Relaxed structures: Fd-3m Ca2Nb2O7(110) on Pbcn MgTe2O5(001)

1 cell of Ca2Nb2O7(110) on 1 of MgTe2O5(001), with [1-10] along [100]; the film is strained by +1.7% and −2.0% in the plane and +0.1% along its normal. The learned potential PET-MAD placed the film on the substrate, for up to three pairs of terminations. DFT then relaxed up to 6 Å on each side of the interface, with the rest of the substrate held and the rest of the film rigid, and the same atoms of each slab alone.

The interface (20 Ca, 14 Mg, 20 Nb, 140 O and 28 Te atoms), relaxed in r2SCAN+rVV10:
222
Lattice="7.2171 0 0 0 10.5865 0 0 0 56" pbc="T T F"
Te 6.075 3.821 7.614
Te 4.749 9.116 7.612
O 4.499 4.698 7.956
O 6.326 9.992 7.953
O 5.9 2.233 8.606
O 4.917 7.529 8.605
O 0.078 4.672 8.831
O 3.526 9.963 8.831
Mg 0.074 0.663 9.151
Mg 3.531 5.957 9.151
O 1.459 2.101 9.362
O 2.141 7.391 9.366
O 2.524 4.588 10.196
O 1.083 9.883 10.198
Te 0.975 3.573 10.376
Te 2.631 8.864 10.379
Te 4.531 1.651 10.47
Te 6.293 6.943 10.47
O 6.136 0.743 10.806
O 4.688 6.036 10.808
O 4.928 3.147 11.54
O 5.9 8.439 11.542
O 3.588 0.653 11.929
O 0.022 5.948 11.927
Mg 3.588 4.689 11.959
Mg 0.018 9.984 11.959
O 2.184 3.142 12.35
O 1.425 8.435 12.351
O 1.075 0.698 13.134
O 2.534 5.991 13.134
Te 2.648 1.641 13.395
Te 0.96 6.934 13.395
Te 6.257 3.653 13.464
Te 4.569 8.946 13.464
O 4.683 4.596 13.724
O 6.142 9.889 13.724
O 5.841 2.166 14.519
O 4.985 7.459 14.519
Mg 0 0.598 14.914
O 0 4.642 14.914
Mg 3.609 5.891 14.914
O 3.609 9.936 14.914
O 1.376 2.166 15.309
O 2.232 7.459 15.309
O 2.534 4.596 16.104
O 1.075 9.889 16.104
Te 4.569 1.641 16.433
Te 0.96 3.653 16.364
Te 6.257 6.934 16.433
Te 2.648 8.946 16.364
O 6.142 0.698 16.694
O 4.683 5.991 16.694
O 4.985 3.128 17.489
O 5.841 8.421 17.489
O 3.609 0.651 17.884
Mg 3.609 4.695 17.884
O 0 5.944 17.884
Mg 0 9.989 17.884
O 2.232 3.128 18.279
O 1.376 8.421 18.279
O 1.075 0.698 19.073
O 2.534 5.991 19.073
Te 2.648 1.641 19.334
Te 0.96 6.934 19.334
Te 6.257 3.653 19.403
Te 4.569 8.946 19.403
O 4.683 4.596 19.664
O 6.142 9.889 19.664
O 5.841 2.166 20.458
O 4.985 7.459 20.458
Mg 0 0.598 20.853
O 0 4.642 20.853
Mg 3.609 5.891 20.853
O 3.609 9.936 20.853
O 1.376 2.166 21.248
O 2.232 7.459 21.248
O 2.534 4.596 22.043
O 1.075 9.889 22.043
Te 0.96 3.653 22.304
Te 2.648 8.946 22.304
Te 4.569 1.641 22.373
Te 6.257 6.934 22.373
O 6.125 0.667 22.619
O 4.715 5.943 22.587
O 5.076 3.136 23.322
O 5.762 8.405 23.427
Mg 3.716 4.654 23.777
O 0.046 5.929 23.813
Mg 7.178 9.987 23.826
O 3.617 0.684 23.947
O 1.328 8.438 24.153
O 2.349 3.162 24.297
O 2.674 6.086 24.842
O 0.947 0.894 25.085
Te 1.032 6.909 25.215
Te 2.64 1.636 25.319
Te 6.351 3.396 25.466
O 4.908 4.541 25.486
Te 4.608 8.819 25.468
O 6.078 9.942 25.534
O 5.312 7.305 26.239
Mg 3.908 5.924 26.483
O 0.257 4.684 26.56
O 5.809 2.156 26.757
Mg 7.015 0.433 26.873
O 1.202 9.625 27.218
O 4.038 9.65 27.248
O 2.551 7.215 27.298
O 3.099 4.422 27.455
O 1.22 2.509 27.797
Te 1.402 4.395 28.113
Te 2.542 8.871 28.202
O 6.854 0.554 29.048
O 2.636 0.534 29.343
Nb 1.116 1.551 29.55
Ca 4.753 1.862 29.5
O 2.447 3.232 30.018
O 6.883 3.169 30.023
O 4.688 4.271 31.012
O 1.085 5.188 31.307
O 4.761 0.776 31.401
O 4.7 8.12 31.376
Ca 6.484 9.818 31.35
O 1.037 1.247 31.475
Nb 2.829 4.326 31.537
Nb 6.576 4.298 31.491
Ca 2.95 9.875 31.507
O 1.115 8.728 31.551
O 3.258 5.892 32.669
O 6.119 5.884 32.654
O 2.613 3.132 32.905
O 6.796 3.147 32.904
Nb 4.711 7.202 32.934
Ca 1.089 7.154 33.092
Nb 1.079 1.667 33.358
Ca 4.715 1.713 33.432
O 2.515 0.498 33.668
O 6.888 0.495 33.69
O 3.311 8.466 33.672
O 6.096 8.457 33.671
O 1.09 5.831 35.036
O 1.088 2.553 35.082
O 4.699 3.151 35.135
Ca 2.935 4.555 35.143
Ca 6.455 4.565 35.12
O 4.699 6.432 35.091
O 1.09 9.034 35.09
Nb 2.925 9.646 35.117
Nb 6.474 9.645 35.118
O 4.699 10.498 35.101
O 2.483 0.44 36.495
O 6.911 0.442 36.496
O 3.302 8.383 36.497
O 6.091 8.388 36.5
Nb 1.09 1.765 36.923
Ca 4.698 1.768 36.926
Ca 1.088 7.057 36.925
Nb 4.698 7.06 36.926
O 2.484 3.093 37.35
O 6.911 3.09 37.352
O 3.303 5.734 37.352
O 6.09 5.733 37.353
O 4.698 0.453 38.767
O 1.092 1.048 38.767
O 4.695 3.668 38.769
Nb 2.892 4.414 38.767
Nb 6.501 4.41 38.765
O 1.088 5.156 38.763
O 4.696 7.779 38.766
O 1.089 8.372 38.767
Ca 2.891 9.707 38.764
Ca 6.504 9.707 38.769
O 2.482 3.095 40.185
O 6.91 3.09 40.181
O 3.302 5.736 40.181
O 6.092 5.733 40.179
Nb 1.089 1.767 40.61
Ca 4.696 1.764 40.609
Ca 1.089 7.061 40.61
Nb 4.699 7.058 40.608
O 2.482 0.44 41.038
O 6.911 0.441 41.037
O 3.302 8.383 41.036
O 6.092 8.386 41.034
Ca 6.5 4.413 42.449
Nb 2.893 9.703 42.45
O 4.697 10.45 42.448
O 1.087 2.486 42.451
O 4.697 3.079 42.451
Ca 2.895 4.414 42.453
O 1.089 5.746 42.451
O 4.7 6.341 42.452
O 1.087 8.961 42.454
Nb 6.5 9.707 42.451
O 6.083 8.458 43.849
O 2.516 0.519 43.866
O 6.876 0.521 43.87
O 3.308 8.459 43.851
Ca 4.696 1.649 44.135
Nb 1.09 1.684 44.203
Ca 1.088 7.125 44.359
Nb 4.699 7.168 44.53
O 2.55 3.12 44.7
O 6.842 3.118 44.703
O 3.273 5.847 44.885
O 6.124 5.849 44.889
O 1.084 8.675 45.908
O 4.693 0.637 46.102
O 1.098 1.099 46.083
Nb 2.798 4.331 46.084
Nb 6.593 4.329 46.086
O 4.696 8.054 46.122
Ca 2.93 9.716 46.171
Ca 6.456 9.717 46.182
O 1.089 5.237 46.253
O 4.699 4.182 46.535
O 2.453 3.255 47.597
O 6.95 3.261 47.601
Ca 4.692 1.841 47.85
Nb 1.089 1.629 47.888
O 2.58 0.72 48.418
O 6.808 0.718 48.396

The strained slab of Fd-3m Ca2Nb2O7(110) alone (20 Ca, 20 Nb and 70 O atoms), relaxed in r2SCAN+rVV10:
110
Lattice="7.2171 0 0 0 10.5865 0 0 0 33.6" pbc="T T F"
O 2.574 0.696 7.147
O 6.809 0.693 7.153
Nb 1.083 1.603 7.671
Ca 4.691 1.826 7.686
O 2.449 3.233 7.953
O 6.939 3.234 7.95
O 4.694 4.209 8.994
O 1.085 5.197 9.324
O 4.694 8.057 9.379
Ca 2.901 9.763 9.387
Ca 6.484 9.764 9.382
O 4.691 0.672 9.46
O 1.086 1.083 9.473
Nb 2.802 4.295 9.461
Nb 6.585 4.294 9.46
O 1.083 8.669 9.616
O 3.271 5.832 10.672
O 6.117 5.831 10.673
O 2.573 3.086 10.834
O 6.814 3.085 10.832
Nb 4.694 7.146 10.937
Ca 1.085 7.098 11.112
Nb 1.085 1.646 11.382
Ca 4.693 1.662 11.454
O 2.502 0.472 11.699
O 6.884 0.473 11.699
O 3.304 8.418 11.68
O 6.08 8.418 11.684
O 1.085 2.524 13.078
O 4.693 3.117 13.132
Ca 2.944 4.541 13.121
Ca 6.441 4.544 13.117
O 1.084 5.784 13.056
O 4.694 6.388 13.099
O 1.085 8.994 13.102
Nb 2.92 9.601 13.114
Nb 6.469 9.603 13.116
O 4.693 10.459 13.114
O 2.48 0.402 14.503
O 6.907 0.404 14.505
O 3.298 8.345 14.505
O 6.088 8.35 14.509
Nb 1.087 1.727 14.932
Ca 4.695 1.73 14.934
Ca 1.084 7.019 14.933
Nb 4.694 7.022 14.934
O 2.48 3.055 15.358
O 6.908 3.052 15.36
O 3.299 5.696 15.361
O 6.087 5.695 15.361
O 4.694 0.415 16.775
O 1.089 1.01 16.775
O 4.692 3.63 16.778
Nb 2.888 4.375 16.775
Nb 6.498 4.372 16.774
O 1.085 5.118 16.771
O 4.692 7.741 16.775
O 1.085 8.334 16.775
Ca 2.888 9.668 16.773
Ca 6.501 9.669 16.777
O 2.479 3.057 18.193
O 6.907 3.052 18.189
O 3.299 5.697 18.189
O 6.088 5.695 18.188
Nb 1.086 1.729 18.618
Ca 4.693 1.726 18.617
Ca 1.086 7.023 18.619
Nb 4.695 7.02 18.616
O 2.478 0.401 19.046
O 6.908 0.403 19.045
O 3.299 8.345 19.044
O 6.089 8.348 19.042
O 1.084 2.448 20.459
O 4.694 3.041 20.459
Ca 2.892 4.376 20.461
Ca 6.496 4.375 20.457
O 1.086 5.708 20.46
O 4.697 6.303 20.46
O 1.084 8.923 20.462
Nb 2.889 9.665 20.458
Nb 6.497 9.669 20.459
O 4.693 10.412 20.456
O 2.513 0.481 21.874
O 6.873 0.483 21.878
O 3.305 8.421 21.859
O 6.08 8.42 21.857
Ca 4.693 1.61 22.143
Nb 1.086 1.646 22.211
Ca 1.085 7.086 22.367
Nb 4.696 7.13 22.539
O 2.546 3.082 22.708
O 6.838 3.08 22.712
O 3.27 5.809 22.893
O 6.121 5.811 22.898
O 1.081 8.636 23.917
O 4.69 0.599 24.111
O 1.095 1.061 24.091
Nb 2.795 4.293 24.093
Nb 6.589 4.291 24.094
O 4.692 8.016 24.13
Ca 2.927 9.678 24.179
Ca 6.452 9.679 24.19
O 1.086 5.199 24.261
O 4.695 4.144 24.543
O 2.45 3.217 25.605
O 6.946 3.223 25.609
Nb 1.085 1.591 25.896
Ca 4.689 1.803 25.858
O 2.576 0.682 26.427
O 6.804 0.68 26.404
